Relaxed structures from a DFT study of a Si vacancy near the interface of SiO2 on Si0.75Ge0.25(001) strained to Si

They can include metastable forms and reference structures, such as a clean host or a free molecule. Learned potentials proposed many of the starting structures, and made any amorphous part.

A periodic cell (Ge40H12O138Si225, charge +1, net moment 1 μB), relaxed in HSE06:
415
Lattice="10.8886 10.8886 0 -10.8886 10.8886 0 0.5327 0.1803 30.2467" pbc="T T T"
O 2.839 8.111 0.185
O -8.064 8.183 0.175
O -2.606 2.688 0.287
O -2.5 13.546 0.282
Si 1.654 7.056 0.626
Si -6.955 9.315 0.642
H 2.704 12.187 0.601
Si -6.483 15.013 0.642
Si 1.667 17.98 0.613
Si -3.466 7.365 0.74
Si -1.756 9.095 0.715
Si -9.609 12.155 0.708
Si 4.319 14.985 0.651
Si -1.717 19.983 0.749
Si -1.474 3.753 0.84
Si 3.925 9.193 0.797
Si -3.627 12.441 0.762
Si 7.218 12.411 0.766
Si -1.341 14.581 0.824
Si -3.353 18.205 0.762
Si 1.416 11.689 1.128
Si 2.822 5.402 1.882
Si -2.621 5.494 1.95
Si -5.313 8.197 1.949
Si 0.02 8.169 1.941
Si 2.824 16.325 1.894
Si 5.672 8.118 1.961
Si -8.066 10.922 1.976
Si 5.568 13.537 2.025
Si -5.194 13.655 2.042
Si -2.475 16.348 1.97
Si 0.113 19.091 1.977
Si -2.61 10.817 2.092
Si 8.299 10.829 2.095
Si 0.047 2.6 2.17
Si 0.186 13.414 2.162
Si 2.705 10.291 2.615
Si -3.965 4.08 3.347
Si 1.499 4.058 3.317
Si -6.679 6.786 3.284
Si 4.219 6.788 3.253
Si -6.673 12.299 3.31
Si 1.546 14.931 3.34
Si -1.235 6.784 3.362
Si -4.046 9.54 3.412
Si 6.888 9.522 3.419
Si -9.406 9.55 3.35
Si 4.155 12.127 3.376
Si -3.874 15.041 3.371
Si -1.152 17.678 3.379
Si -1.269 12.172 3.452
Si 9.618 12.159 3.509
Si 2.932 8.443 4.444
Si -2.568 2.774 4.745
Ge 0.158 5.445 4.727
Si -8.012 8.176 4.67
Si -2.623 8.158 4.701
Si -8.009 13.647 4.707
Si 2.921 13.618 4.72
Ge -5.338 16.347 4.741
Ge 5.536 16.312 4.73
Si -2.555 19.057 4.716
Ge -5.389 10.914 4.775
Ge 5.599 10.921 4.826
Si -2.573 13.649 4.78
Ge 0.175 16.282 4.759
Ge 0.134 21.712 4.834
Ge 0.002 10.937 4.972
Ge 1.561 6.994 5.962
Si -1.208 4.084 6.143
Ge -3.955 6.811 6.147
Si -6.729 9.507 6.139
Si 4.217 9.521 6.125
Ge -9.362 12.284 6.147
Si -6.692 14.983 6.13
Ge -3.921 17.721 6.144
Ge 1.555 17.709 6.136
Si -1.3 9.412 6.192
Ge -3.966 12.3 6.155
Ge 1.586 12.272 6.172
Ge 6.995 12.324 6.192
Si -1.205 14.942 6.164
Si 4.216 14.953 6.162
Si -1.252 20.361 6.188
Si 2.876 5.541 7.439
Si 0.132 2.747 7.533
Si -2.567 5.422 7.511
Si -5.348 8.188 7.517
Si 0.147 8.154 7.516
Si 5.566 8.19 7.523
Si 2.895 10.848 7.547
Si -8.036 10.874 7.53
Si -2.596 10.906 7.53
Si 8.333 10.886 7.549
Si -5.342 13.662 7.535
Si -2.565 16.306 7.518
Si 2.891 16.322 7.54
Si 0.133 19.036 7.529
Si 0.115 13.605 7.562
Si 5.577 13.646 7.553
Si 1.53 4.128 8.817
Si -1.218 6.789 8.858
Si 4.21 6.842 8.884
Si -3.962 9.521 8.873
Si 1.496 9.511 8.881
Si 6.938 9.541 8.881
Si -6.697 12.28 8.851
Si -1.248 12.25 8.916
Si 4.212 12.274 8.871
Si 9.663 12.274 8.909
Si 1.537 14.944 8.884
Si -3.927 14.966 8.885
Si 6.974 14.971 8.898
Si -1.225 17.678 8.87
Si 4.212 17.717 8.908
Si 1.493 20.397 8.879
Si 2.886 2.776 10.221
Si -2.574 8.162 10.201
Ge -5.35 10.921 10.247
Si -2.582 19.049 10.209
Ge 0.137 5.412 10.253
Si 2.86 8.196 10.274
Ge 0.125 10.858 10.286
Ge 5.548 10.911 10.268
Si -2.591 13.631 10.292
Si 2.899 13.621 10.269
Si 8.314 13.632 10.293
Ge -5.308 16.333 10.265
Ge 0.126 16.288 10.258
Ge 5.594 16.331 10.28
Si 2.856 19.084 10.273
Ge 0.128 21.756 10.28
Si -1.28 9.473 11.629
Si 9.612 9.479 11.624
Ge -9.339 12.282 11.644
Si -1.217 4.071 11.684
Ge -3.898 6.837 11.684
Ge 1.522 6.793 11.677
Si -6.712 9.572 11.66
Si 4.173 9.572 11.668
Ge -3.996 12.301 11.705
Ge 1.544 12.257 11.672
Ge 6.904 12.306 11.709
Si -6.663 14.963 11.664
Si -1.226 14.952 11.687
Si 4.235 14.959 11.678
Ge -3.909 17.723 11.679
Ge 1.523 17.676 11.675
Si 0.161 2.723 13.025
Si 0.053 8.114 13.006
Si -5.329 8.242 12.98
Si 5.555 8.236 12.983
Si -2.652 10.817 12.976
Si 8.242 10.815 12.979
Si 0.154 13.607 13.031
Si 0.053 19.003 13
Si -2.54 5.433 13.08
Si 2.927 5.424 13.06
Si -8.017 10.919 13.106
Si 2.868 10.901 13.127
Si -2.55 16.319 13.077
Si 2.927 16.312 13.062
Si -5.361 13.68 13.151
Si 5.536 13.676 13.16
Si -1.271 12.177 14.232
Si 9.626 12.179 14.228
Si 1.43 9.44 14.312
Si 1.437 20.336 14.296
Si 1.563 4.049 14.392
Si 4.271 6.886 14.359
Si -4.006 9.528 14.412
Si 6.883 9.523 14.41
Si 1.562 14.935 14.391
Si 4.272 17.78 14.356
Si -1.244 6.807 14.485
Si -6.711 12.315 14.55
Si -3.911 15.027 14.482
Si 6.984 15.028 14.483
Si -1.246 17.695 14.477
Si 4.179 12.31 14.554
Si 0.012 10.76 15.58
Si 10.904 10.758 15.575
Si 2.813 8.158 15.693
Si -2.509 13.539 15.67
Si 8.383 13.536 15.666
Si 2.818 19.058 15.689
Ge 0.21 5.412 15.784
Ge 5.775 5.747 15.835
Ge -5.112 5.75 15.83
Si -2.631 8.216 15.797
Si 8.255 8.209 15.795
Ge 0.209 16.302 15.779
Si 3.01 2.968 15.948
Ge -5.304 10.922 15.885
Ge 5.583 10.912 15.887
Si 3.01 13.855 15.947
O 1.059 0.884 16.322
O 1.057 11.785 16.311
Si -0.816 3.627 16.946
Si -0.818 14.52 16.948
Si 4.205 4.604 17.073
Si 1.812 6.574 17.103
Si -6.919 9.623 17.088
Si 3.965 9.612 17.086
Si -1.481 9.76 17.072
Si 9.41 9.752 17.065
Si -3.587 12.064 17.128
Si 7.304 12.057 17.12
Si 4.206 15.495 17.066
Si 1.813 17.467 17.095
Si 0.791 2.016 17.45
O 2.3 2.629 17.443
Si 0.792 12.909 17.449
O 2.301 13.521 17.443
Ge -3.958 7.187 17.508
Ge 6.935 7.18 17.513
O 3.024 5.609 17.629
O -2.52 10.917 17.618
O 8.373 10.912 17.612
O 3.026 16.502 17.619
H 3.029 10.546 17.766
H -7.858 10.557 17.765
H -1.271 4.02 18.29
O -5.864 14.882 18.336
H -1.28 14.915 18.289
O 5.026 14.881 18.328
O 1.091 7.22 18.407
O -0.9 8.969 18.383
O -4.076 12.93 18.418
O 6.813 12.925 18.408
O 1.09 18.102 18.403
O -0.898 19.851 18.377
Si -5.552 8.586 18.628
Si 5.334 8.573 18.622
O 0.268 1.259 18.779
O 0.277 12.137 18.773
O -3.34 4.488 19.144
Si -0.258 7.689 19.15
Si -4.568 14.31 19.102
Si 6.324 14.307 19.089
Si -0.258 18.573 19.148
O -1.3 6.437 19.192
O -3.344 15.379 19.168
O -1.301 17.324 19.202
Si -2.875 6.035 19.387
Si -2.876 16.926 19.409
O -4.951 9.872 19.47
O 5.915 9.875 19.453
O 4.767 7.547 19.777
O -6.142 7.564 19.772
Si 0.012 1.278 20.372
Si 0.027 12.165 20.366
O 0.164 8.178 20.629
O -5.054 14.004 20.594
O 5.848 14 20.583
O 0.168 19.064 20.626
O -1.551 12.117 20.776
O 9.322 12.12 20.781
O 0.669 2.641 20.895
Si 5.62 10.437 20.949
O 0.681 13.535 20.876
O -3.136 6.331 20.973
Si -5.24 10.43 20.969
O -10.207 10.812 20.965
O 0.699 10.813 20.969
O -6.241 11.692 21.024
O 4.625 11.703 21.004
O -3.128 17.224 20.998
O 3.264 13.91 21.218
O -7.634 13.876 21.251
Si -6.321 7.696 21.383
Si 4.575 7.694 21.384
Si 4.708 13.258 21.446
Si -6.177 13.248 21.465
Si 0.046 9.468 21.595
O -3.843 10.925 21.584
O 7.02 10.926 21.558
O 1.589 15.893 21.637
Si 0.026 20.354 21.586
O 1.592 4.988 21.653
O 3.057 7.274 21.734
O 3.044 18.193 21.741
Si 1.78 3.369 21.801
O -5.939 9.219 21.795
O 4.919 9.23 21.779
O -1.534 9.734 21.844
O 9.328 9.72 21.807
Si 1.788 14.275 21.778
Si 8.573 11.148 21.853
Si -2.289 11.163 21.87
O -5.355 6.696 22.195
O 5.549 6.725 22.223
Si -3.865 6.124 22.411
Si -3.854 17.032 22.441
Si 2.338 6.092 22.567
Si 2.316 17.005 22.56
O -3.905 4.567 22.871
O -3.906 15.476 22.903
O 0.773 9.178 22.997
O -5.669 13.436 22.99
O 5.203 13.44 22.977
O 0.736 20.081 22.999
O 1.511 2.828 23.294
O -2.144 11.82 23.333
O 8.696 11.768 23.33
O 1.534 13.725 23.269
O 3.474 5.256 23.359
O 3.459 16.185 23.357
O -3.169 6.969 23.605
O 1.303 17.623 23.649
O -3.155 17.878 23.636
O 1.356 6.726 23.673
Si -4.686 14.4 23.84
Si 6.196 14.399 23.821
H 1.951 3.23 24.048
H 1.983 14.126 24.018
Si 0.663 8.09 24.181
Si 0.648 18.997 24.186
O -0.863 7.754 24.5
O -0.874 18.705 24.572
O -3.682 13.455 24.677
O 7.192 13.45 24.663
Si -2.822 12.088 24.765
Si 8.055 12.088 24.766
Si 3.902 5.1 24.895
Si -2.302 7.234 24.944
O -5.569 15.231 24.914
O 5.328 15.253 24.889
Si 3.91 16.011 24.883
Si -2.312 18.158 24.991
O -3.751 10.808 25.171
O 7.134 10.84 25.273
O 2.724 4.187 25.545
O 1.352 8.67 25.503
O 2.741 15.075 25.512
O 1.401 19.564 25.477
O 4.006 6.542 25.592
O 4.03 17.444 25.597
O -2.165 5.839 25.771
O -1.63 12.306 25.839
O 9.295 12.338 25.769
O -2.154 16.754 25.801
O -2.933 8.387 25.899
O 5.397 8.794 25.911
O 7.916 8.403 25.958
O -5.453 8.793 26.001
H -8.016 10.623 26.135
H 2.862 10.616 26.077
Si -4.024 9.554 26.168
Si 6.801 9.559 26.212
O 0.695 13.621 26.323
O 0.741 2.681 26.403
Si -6.368 7.637 26.693
Si 4.509 7.649 26.652
Si -8.731 9.458 26.666
Si 2.154 9.468 26.652
Si 1.976 14.476 26.796
Si -0.752 2.24 26.884
Si 2.006 3.573 26.852
Si -0.753 13.144 26.896
O -1.537 3.622 27.227
Si -1.948 5.193 27.237
O -1.551 14.518 27.248
O -7.661 8.396 27.304
O 3.229 8.41 27.287
Si -1.935 16.097 27.261
O -7.799 13.534 27.604
O 3.004 13.504 27.567
O 6.684 10.125 27.741
O -3.983 10.193 27.665
O 5.233 14.993 27.691
O -5.62 15.052 27.674
O 1.584 15.722 27.736
O 1.578 4.798 27.806
O -5.545 6.791 27.815
O 5.374 6.845 27.771
O 1.125 10.006 27.781
O 1.084 20.861 27.768
O -3.335 5.332 28.045
O -0.758 6.037 27.977
O -5.546 12.35 28.004
O -0.745 16.926 28.013
O 10.331 12.079 28.112
O 5.213 12.334 28.15
O -3.315 16.259 28.075
O -0.451 12.147 28.151
Si -6.345 13.726 28.271
Si 4.416 13.726 28.306
Si -4.894 16.35 28.339
Si 5.978 16.286 28.351
Si -4.746 11.136 28.73
Si 0.542 5.523 28.803
Si 0.222 10.829 28.831
Si 11.019 10.772 28.794
Si 6.024 11.114 28.842
Si 0.585 16.417 28.788
O 9.929 9.739 29.418
O -0.913 9.835 29.438
O 1.4 17.591 29.538
O 1.358 6.705 29.554
H -3.244 7.312 29.559
O -5.78 10.211 29.566
H -3.133 18.165 29.582
O -3.668 11.843 29.7
O 7.208 11.793 29.7
O 4.998 10.303 29.812
O 4.111 14.145 29.842
O 0.102 15.29 29.835
O -0.001 4.433 29.855
O -6.494 14.033 29.857
O -5.144 16.276 29.946
H 2.363 2.386 29.979
O 5.767 16.176 29.964
O -9.934 11.234 30.102
O 1.126 11.253 30.108

A periodic cell (Ge40H12O138Si225), relaxed in HSE06:
415
Lattice="10.8886 10.8886 0 -10.8886 10.8886 0 0.5327 0.1803 30.2467" pbc="T T T"
O -8.06 8.174 0.175
O 2.815 8.182 0.241
O -2.562 2.703 0.298
O -2.523 13.562 0.27
Si 1.674 17.969 0.621
Si -6.951 9.305 0.651
Si -9.591 12.162 0.727
H 2.749 12.289 0.673
Si -3.683 12.488 0.742
Si 4.335 14.998 0.656
Si -6.512 15.089 0.662
Si -1.694 19.992 0.745
Si 1.602 7.225 0.811
Si -3.411 7.401 0.781
Si -1.734 9.165 0.841
Si 3.978 9.227 0.795
Si 7.256 12.432 0.777
Si -1.34 14.563 0.828
Si -3.312 18.2 0.757
Si -1.443 3.769 0.874
Si 1.477 11.706 1.152
Si 2.796 5.473 1.925
Si 5.708 8.108 1.936
Si 2.81 16.3 1.899
Si -2.582 5.521 1.975
Si -5.31 8.185 1.955
Si -8.06 10.913 1.989
Si 5.618 13.571 2.023
Si -5.227 13.703 2.045
Si -2.459 16.338 1.972
Si 0.125 19.087 1.981
Si 8.323 10.832 2.099
Si -2.705 10.883 2.1
Si 0.073 2.609 2.194
Si 0.152 13.365 2.172
Si 0.027 8.478 2.306
Si 2.847 10.337 2.588
Si 1.503 4.083 3.345
Si -6.684 6.764 3.279
Si 4.269 6.796 3.266
Si -6.678 12.308 3.314
Si 1.534 14.884 3.329
Si -3.933 4.102 3.358
Si -1.245 6.823 3.411
Si -9.399 9.54 3.36
Si -4.073 9.534 3.428
Si 6.91 9.514 3.41
Si 4.229 12.159 3.365
Si -3.854 15.024 3.38
Si -1.136 17.665 3.381
Si -1.293 12.114 3.482
Si 9.636 12.161 3.519
Si 3.011 8.475 4.409
Ge 0.056 10.424 4.455
Si -2.687 8.129 4.748
Si -8.012 8.155 4.673
Si 2.879 13.533 4.707
Si -8.008 13.654 4.717
Ge -5.314 16.329 4.743
Ge 5.499 16.267 4.732
Si -2.541 19.045 4.713
Si -2.548 2.779 4.753
Ge 0.16 5.471 4.752
Ge -5.407 10.916 4.786
Ge 5.633 10.918 4.826
Si -2.565 13.61 4.771
Ge 0.176 16.246 4.753
Ge 0.143 21.705 4.843
Ge 1.594 7.029 5.94
Ge 1.466 12.016 5.93
Si -1.319 9.43 6.133
Si -6.742 9.497 6.143
Si 4.259 9.506 6.127
Si 4.172 14.89 6.146
Si -6.684 14.984 6.137
Ge -3.896 17.699 6.145
Ge 1.553 17.678 6.129
Si -1.199 4.091 6.155
Ge -4.016 6.77 6.162
Ge -9.36 12.283 6.153
Ge -3.972 12.294 6.161
Ge 7.018 12.32 6.196
Si -1.202 14.898 6.157
Si -1.243 20.349 6.189
Si 2.879 5.551 7.427
Si 0.141 13.463 7.432
Si 0.134 2.745 7.54
Si -2.585 5.411 7.513
Si -5.375 8.17 7.529
Si 0.123 8.162 7.469
Si 5.594 8.171 7.521
Si 2.857 10.825 7.468
Si -8.043 10.865 7.535
Si -2.6 10.87 7.502
Si 5.566 13.623 7.542
Si -5.344 13.652 7.537
Si -2.547 16.273 7.511
Si 2.878 16.279 7.531
Si 0.136 19.014 7.524
Si 8.346 10.876 7.552
Si 1.537 4.131 8.811
Si -1.22 6.789 8.834
Si 1.491 9.491 8.845
Si 4.177 12.243 8.824
Si 1.512 14.853 8.81
Si 4.219 6.835 8.879
Si -3.967 9.509 8.859
Si 6.95 9.526 8.879
Si -1.251 12.224 8.875
Si -6.699 12.27 8.852
Si 9.668 12.265 8.912
Si -3.924 14.953 8.882
Si 6.96 14.951 8.891
Si -1.221 17.653 8.864
Si 4.188 17.688 8.905
Si 1.488 20.381 8.878
Si 2.885 2.77 10.217
Ge 0.127 5.408 10.236
Si -2.578 8.151 10.187
Ge -5.354 10.899 10.24
Ge 5.527 10.893 10.236
Si 2.889 13.594 10.239
Ge 0.132 16.228 10.213
Si -2.573 19.03 10.206
Si 2.852 8.187 10.252
Ge 0.12 10.839 10.255
Si -2.581 13.605 10.268
Si 8.305 13.618 10.287
Ge -5.305 16.321 10.258
Ge 5.585 16.315 10.274
Si 2.844 19.061 10.272
Ge 0.127 21.742 10.281
Si -1.279 9.462 11.613
Ge -9.338 12.273 11.64
Ge 1.508 17.634 11.65
Si -1.277 20.351 11.623
Si -1.222 4.063 11.671
Ge -3.901 6.824 11.67
Ge 1.518 6.784 11.661
Si -6.719 9.555 11.652
Si 4.165 9.557 11.653
Ge 1.536 12.236 11.651
Ge -3.993 12.285 11.688
Ge 6.886 12.286 11.688
Si -1.229 14.93 11.671
Si 4.222 14.937 11.658
Si -6.661 14.954 11.66
Ge -3.91 17.711 11.675
Si 0.155 2.714 13.014
Si 2.923 5.417 13.049
Si 0.052 8.105 12.994
Si -5.332 8.228 12.972
Si 5.55 8.227 12.973
Si -2.651 10.803 12.964
Si 8.232 10.801 12.965
Si 0.153 13.59 13.017
Si 2.923 16.293 13.049
Si 0.053 18.977 12.987
Si -2.545 5.423 13.069
Si -8.02 10.903 13.099
Si 2.863 10.889 13.113
Si -5.357 13.665 13.139
Si 5.528 13.661 13.144
Si -2.549 16.303 13.065
Si -1.273 12.165 14.223
Si 9.619 12.167 14.213
Si 1.429 9.43 14.305
Si 4.268 17.765 14.345
Si 1.433 20.318 14.287
Si 1.559 4.042 14.38
Si 4.265 6.879 14.352
Si -4.008 9.517 14.403
Si 6.876 9.513 14.403
Si 1.559 14.92 14.381
Si -1.246 6.798 14.473
Si -6.711 12.301 14.54
Si 4.173 12.299 14.543
Si -3.912 15.015 14.474
Si 6.978 15.016 14.469
Si -1.251 17.68 14.469
Si 10.896 10.743 15.563
Si 0.009 10.751 15.572
Si 2.813 8.152 15.692
Si -2.513 13.527 15.663
Si 8.379 13.526 15.652
Si 2.817 19.044 15.684
Ge 0.209 5.407 15.776
Ge -5.115 5.739 15.823
Ge 5.771 5.739 15.827
Si -2.632 8.206 15.788
Si 8.247 8.195 15.788
Ge 0.208 16.291 15.77
Si 3.008 2.96 15.932
Ge -5.305 10.911 15.88
Ge 5.58 10.908 15.88
Si 3.009 13.847 15.938
O 1.045 0.863 16.328
O 1.052 11.772 16.312
Si -0.821 3.62 16.932
Si -0.822 14.512 16.938
Si 4.201 4.594 17.061
Si 1.81 6.567 17.1
Si -6.917 9.609 17.085
Si 3.965 9.61 17.086
Si 9.401 9.741 17.052
Si -1.484 9.752 17.063
Si -3.59 12.056 17.126
Si 7.303 12.053 17.112
Si 4.205 15.485 17.061
Si 1.81 17.455 17.089
Si 0.787 2.012 17.441
O 2.297 2.619 17.426
Si 0.789 12.904 17.44
O 2.299 13.513 17.436
Ge -3.957 7.178 17.501
Ge 6.926 7.175 17.512
O 3.021 5.597 17.625
O -2.521 10.909 17.616
O 8.37 10.905 17.605
O 3.024 16.491 17.617
H -7.857 10.541 17.763
H 3.028 10.544 17.764
H -1.281 4.01 18.275
O -5.869 14.868 18.325
H -1.281 14.907 18.281
O 5.026 14.875 18.327
O 1.092 7.211 18.41
O -0.9 8.962 18.375
O -4.078 12.919 18.421
O 6.82 12.924 18.403
O 1.083 18.089 18.399
O -0.903 19.843 18.367
Si -5.543 8.58 18.626
Si 5.335 8.578 18.628
O 0.279 1.282 18.79
O 0.276 12.144 18.772
Si -0.258 7.687 19.148
Si -4.574 14.303 19.097
Si 6.326 14.304 19.086
Si -0.265 18.566 19.14
O -3.341 4.488 19.154
O -1.299 6.435 19.199
O -3.351 15.372 19.164
O -1.31 17.318 19.203
Si -2.875 6.036 19.392
Si -2.885 16.92 19.409
O -4.944 9.871 19.467
O 5.926 9.872 19.469
O -6.119 7.559 19.782
O 4.759 7.555 19.782
Si 0.016 1.28 20.38
Si 0.03 12.174 20.365
O 0.161 8.187 20.626
O -5.063 14.012 20.592
O 5.851 13.993 20.581
O 0.156 19.06 20.619
O -1.547 12.128 20.779
O 9.322 12.118 20.777
O 0.671 2.628 20.941
O 0.685 13.543 20.877
O -3.132 6.337 20.98
Si -5.232 10.436 20.963
Si 5.629 10.435 20.964
O -10.208 10.804 20.96
O 0.703 10.822 20.965
O -6.236 11.696 21.015
O 4.631 11.7 21.018
O -3.133 17.209 21.003
O 3.268 13.907 21.222
O -7.636 13.871 21.284
Si -6.304 7.703 21.39
Si 4.571 7.696 21.39
Si -6.173 13.246 21.472
Si 4.714 13.258 21.45
Si 0.05 9.477 21.593
O -3.837 10.933 21.581
O 7.024 10.931 21.584
O 1.602 15.899 21.638
Si 0.022 20.349 21.581
O 1.589 4.987 21.667
O 3.052 7.279 21.742
O 3.06 18.195 21.743
Si 1.781 3.37 21.836
O -5.934 9.231 21.795
O 4.925 9.229 21.792
O 9.328 9.725 21.818
Si 1.794 14.279 21.78
O -1.528 9.748 21.853
Si -2.285 11.176 21.876
Si 8.581 11.158 21.864
O -5.336 6.722 22.221
O 5.543 6.72 22.223
Si -3.848 6.137 22.425
Si -3.861 17.025 22.446
Si 2.33 6.099 22.576
Si 2.333 17.007 22.561
O -3.903 4.578 22.874
O -3.921 15.473 22.919
O 0.786 9.19 22.99
O -5.653 13.417 22.995
O 5.207 13.45 22.98
O 0.737 20.071 22.99
O 1.517 2.852 23.339
O -2.143 11.841 23.335
O 8.732 11.798 23.331
O 1.535 13.735 23.272
O 3.463 5.266 23.375
O 3.475 16.183 23.355
O -3.136 6.964 23.624
O -3.165 17.87 23.644
O 1.337 6.735 23.671
O 1.329 17.626 23.656
Si 6.199 14.411 23.826
Si -4.694 14.394 23.858
H 1.978 14.14 24.023
H 1.919 3.289 24.093
Si 0.674 8.114 24.184
Si 0.649 18.992 24.181
O -0.855 7.813 24.525
O -0.87 18.67 24.547
O -3.677 13.465 24.699
O 7.203 13.467 24.66
Si -2.813 12.099 24.775
Si 8.105 12.132 24.772
Si 3.91 5.147 24.91
O -5.598 15.21 24.925
O 5.33 15.261 24.896
Si 3.911 16.017 24.887
Si -2.284 7.261 24.968
Si -2.308 18.143 24.992
O -3.749 10.819 25.161
O 7.216 10.865 25.287
O 4.095 6.609 25.543
O 1.395 8.687 25.491
O 2.736 15.084 25.51
O 1.373 19.581 25.478
O 2.699 4.336 25.619
O 4.022 17.454 25.595
O -2.114 5.883 25.815
O -1.616 12.303 25.848
O 9.344 12.443 25.76
O -2.157 16.742 25.809
O -2.946 8.408 25.912
O 5.434 8.86 25.932
O 7.943 8.404 25.955
O -5.465 8.807 25.983
H -8.032 10.643 26.094
H 2.875 10.638 26.111
Si -4.041 9.575 26.165
Si 6.86 9.588 26.222
O 0.717 13.604 26.351
O 0.712 2.878 26.498
Si 4.558 7.691 26.647
Si -8.746 9.489 26.65
Si -6.385 7.66 26.685
Si 2.174 9.475 26.664
Si 1.999 14.469 26.807
Si -0.759 2.332 26.93
Si 1.992 3.75 26.946
Si -0.735 13.126 26.92
O -1.596 3.673 27.306
Si -1.944 5.259 27.299
O -7.676 8.428 27.286
O 3.258 8.416 27.284
O -1.537 14.505 27.256
Si -1.922 16.085 27.271
O 3.057 13.51 27.55
O 3.052 2.766 27.654
O -4.027 10.234 27.651
O 6.77 10.154 27.747
O 5.266 15.025 27.692
O -5.603 15.078 27.69
O -5.577 6.827 27.823
O 5.419 6.872 27.756
O 1.123 9.979 27.785
O 1.61 15.707 27.756
O 1.082 20.912 27.751
O 1.631 4.994 27.919
O -5.634 12.368 28.014
O -0.721 16.914 28.001
O -0.553 1.234 28.111
O -3.345 5.437 28.069
O -0.763 6.096 28.061
O 5.273 12.354 28.13
O -3.294 16.255 28.097
O -0.434 12.122 28.169
Si 4.466 13.74 28.296
Si -6.367 13.779 28.298
Si 5.969 16.335 28.367
Si -4.874 16.376 28.353
Si -4.793 11.17 28.726
Si 11.022 10.812 28.793
Si 6.078 11.135 28.837
Si 0.598 16.403 28.798
Si 0.537 5.642 28.927
Si 0.279 10.827 28.87
O 9.944 9.766 29.414
O 1.404 17.586 29.542
H -3.162 7.37 29.591
O -0.819 9.846 29.553
O -5.79 10.219 29.574
H -3.086 18.167 29.574
O 7.246 11.821 29.706
O -3.711 11.91 29.66
O 1.209 6.847 29.793
O 5.046 10.3 29.773
O 4.161 14.147 29.833
O 0.102 15.278 29.836
O 0.034 4.457 29.891
O -6.498 14.094 29.88
H 2.401 2.391 30.012
O 5.738 5.442 29.956
O 5.752 16.221 29.975
O -9.926 11.267 30.097
O 1.26 11.288 30.07
